Relaxed surfaces of GeAlCuSe4 (I-4)

Miller indices refer to the conventional cell with roughly a = 5.3 Å, c = 11.1 Å. A slab's termination, or an adsorbate's site, needn't be the most stable one. Unless it was free, the lattice is the bulk crystal's, which may come from another functional.

A (001) slab (6 Al, 6 Cu, 6 Ge and 24 Se atoms), relaxed in r2SCAN+rVV10 with the first 24 atoms held:
42
Lattice="5.3432 0 0 0 10.6863 0 0 0 30.9486" pbc="T T F"
Se 1.427 1.268 11.356
Se 3.916 4.075 11.356
Se 1.427 6.611 11.356
Se 3.916 9.418 11.356
Cu 0 2.672 12.673
Cu 0 8.015 12.673
Se 3.94 1.244 13.99
Se 1.403 4.099 13.99
Se 3.94 6.587 13.99
Se 1.403 9.442 13.99
Ge 0 0 15.474
Al 2.672 2.672 15.474
Ge 0 5.343 15.474
Al 2.672 8.015 15.474
Se 1.244 1.403 16.959
Se 4.099 3.94 16.959
Se 1.244 6.746 16.959
Se 4.099 9.283 16.959
Cu 2.672 0 18.276
Cu 2.672 5.343 18.276
Se 4.075 1.427 19.592
Se 1.268 3.916 19.592
Se 4.075 6.77 19.592
Se 1.268 9.259 19.592
Cu 2.671 0 8.129
Se 4.201 1.58 8.376
Se 1.348 4.015 8.368
Se 3.995 6.67 8.368
Se 1.141 9.106 8.376
Al 0 5.343 9.84
Al 0 0 9.869
Ge 2.623 2.754 9.865
Ge 2.721 7.933 9.865
Al 0.045 0.08 21.089
Ge 2.672 2.672 21.117
Al 5.299 5.264 21.089
Ge 2.672 8.015 21.062
Se 1.356 1.368 22.579
Se 3.988 3.975 22.579
Se 1.555 6.462 22.575
Se 3.789 9.568 22.575
Cu 0 8.014 22.835

A (110) slab (8 Al, 8 Cu, 8 Ge and 32 Se atoms), relaxed in r2SCAN+rVV10:
56
Lattice="7.5564 0 0 0 11.2057 0 0 0 29.2867" pbc="T T F"
Se 3.81 7.039 7.074
Se 7.356 7.036 7.091
Cu 1.766 7.961 7.633
Se 2.069 10.189 8.298
Se 5.939 9.771 8.61
Ge 0.034 0.446 8.732
Se 1.825 4.111 8.808
Se 5.562 4.061 8.913
Ge 3.759 5.568 8.868
Al 7.417 5.578 8.94
Al 3.97 10.574 9.604
Cu 5.493 8.583 10.669
Cu 1.908 2.795 10.818
Se 3.595 7.077 10.772
Se 7.524 7.113 10.844
Se 3.899 1.383 10.905
Se 7.471 1.483 10.944
Se 1.929 9.706 12.58
Se 5.671 4.131 12.656
Al 3.784 5.644 12.691
Ge 7.53 5.64 12.712
Se 1.877 4.169 12.822
Se 5.625 9.699 12.815
Al 0.008 11.174 12.754
Ge 3.771 0.02 12.858
Se 3.905 7.127 14.604
Se 7.461 7.054 14.632
Cu 1.879 8.419 14.614
Se 0.095 1.451 14.655
Se 3.651 1.524 14.683
Cu 5.677 2.816 14.673
Ge 3.786 5.623 16.429
Se 1.932 4.096 16.472
Al 7.549 5.571 16.532
Se 5.679 9.772 16.464
Ge 0.026 0.037 16.575
Al 3.772 0.041 16.595
Se 1.885 9.734 16.631
Se 5.628 4.103 16.707
Se 0.085 7.086 18.343
Se 0.032 1.51 18.443
Se 3.657 6.986 18.382
Se 3.961 1.474 18.515
Cu 5.648 8.398 18.468
Cu 2.064 2.98 18.618
Al 3.587 4.971 19.683
Al 0.139 11.181 20.347
Se 1.994 9.664 20.374
Ge 3.797 11.171 20.418
Se 5.731 9.714 20.479
Ge 7.522 6.048 20.554
Se 1.618 4.168 20.677
Se 5.488 4.586 20.988
Cu 5.79 2.358 21.654
Se 0.2 1.433 22.196
Se 3.746 1.436 22.213

A (110) slab (8 Al, 8 Cu, 8 Ge and 32 Se atoms), relaxed in r2SCAN+rVV10:
56
Lattice="7.5564 0 0 0 11.2057 0 0 0 29.2867" pbc="T T F"
Se 7.433 6.975 7.048
Se 3.807 7.039 7.085
Cu 1.776 8.004 7.652
Se 2.058 10.246 8.285
Se 5.92 9.769 8.623
Ge 7.551 0.482 8.706
Se 1.845 4.093 8.808
Se 5.575 4.058 8.908
Ge 3.769 5.561 8.877
Al 7.439 5.564 8.929
Al 3.96 10.613 9.578
Cu 5.502 8.572 10.673
Cu 1.919 2.789 10.823
Se 3.602 7.069 10.777
Se 7.534 7.102 10.832
Se 3.915 1.396 10.918
Se 7.479 1.483 10.946
Se 1.93 9.704 12.579
Se 5.673 4.127 12.654
Al 3.786 5.639 12.694
Ge 7.535 5.635 12.704
Se 1.879 4.163 12.826
Se 5.627 9.693 12.819
Al 0.005 11.172 12.753
Ge 3.775 0.014 12.858
Se 7.464 7.049 14.626
Se 3.905 7.123 14.605
Cu 1.879 8.417 14.614
Se 0.092 1.446 14.661
Se 3.652 1.521 14.682
Cu 5.677 2.814 14.673
Ge 3.781 5.617 16.429
Se 1.929 4.09 16.468
Al 7.551 5.569 16.534
Se 5.677 9.766 16.46
Ge 0.021 0.032 16.582
Al 3.771 0.036 16.593
Se 1.883 9.73 16.633
Se 5.626 4.101 16.708
Se 0.077 7.086 18.341
Se 3.642 6.999 18.369
Se 0.022 1.499 18.455
Se 3.955 1.466 18.51
Cu 5.638 8.391 18.464
Cu 2.054 2.969 18.614
Al 3.596 5.01 19.708
Se 1.981 9.661 20.379
Al 0.117 11.167 20.358
Ge 3.788 11.163 20.41
Se 5.712 9.696 20.479
Ge 0.005 6.085 20.58
Se 1.636 4.166 20.664
Se 5.498 4.643 21.002
Cu 5.78 2.401 21.635
Se 0.123 1.373 22.239
Se 3.75 1.436 22.202

A (001) slab (8 Al, 8 Cu, 8 Ge and 32 Se atoms), relaxed in r2SCAN+rVV10 with the first 18 atoms held:
56
Lattice="5.3432 0 0 0 10.6863 0 0 0 36.5515" pbc="T T F"
Ge 0 0 15.474
Al 2.672 2.672 15.474
Ge 0 5.343 15.474
Al 2.672 8.015 15.474
Se 1.244 1.403 16.959
Se 4.099 3.94 16.959
Se 1.244 6.746 16.959
Se 4.099 9.283 16.959
Cu 2.672 0 18.276
Cu 2.672 5.343 18.276
Se 4.075 1.427 19.592
Se 1.268 3.916 19.592
Se 4.075 6.77 19.592
Se 1.268 9.259 19.592
Al 0 0 21.077
Ge 2.672 2.672 21.077
Al 0 5.343 21.077
Ge 2.672 8.015 21.077
Cu 2.672 0 8.138
Se 4.204 1.585 8.379
Se 1.348 4.032 8.386
Se 3.995 6.655 8.386
Se 1.139 9.101 8.379
Al 0 0 9.87
Ge 2.645 2.781 9.871
Al 0 5.343 9.87
Ge 2.698 7.906 9.871
Se 1.463 1.27 11.332
Se 3.88 9.416 11.332
Se 3.93 4.084 11.398
Se 1.413 6.602 11.398
Cu 0.021 2.649 12.661
Cu 5.322 8.037 12.661
Se 3.945 1.243 13.989
Se 1.404 4.094 13.991
Se 3.939 6.592 13.991
Se 1.398 9.443 13.989
Se 1.431 1.271 22.562
Se 3.923 4.073 22.562
Se 1.421 6.613 22.562
Se 3.912 9.415 22.562
Cu 0.023 2.685 23.891
Cu 5.321 8.002 23.891
Se 3.966 1.23 25.171
Se 1.437 4.106 25.199
Se 3.906 6.58 25.199
Se 1.377 9.456 25.171
Ge 0 0 26.717
Al 2.645 2.573 26.674
Ge 0 5.343 26.654
Al 2.698 8.113 26.674
Se 1.325 1.301 28.171
Se 4.229 3.788 28.166
Se 1.115 6.899 28.166
Se 4.019 9.385 28.171
Cu 2.672 5.343 28.428
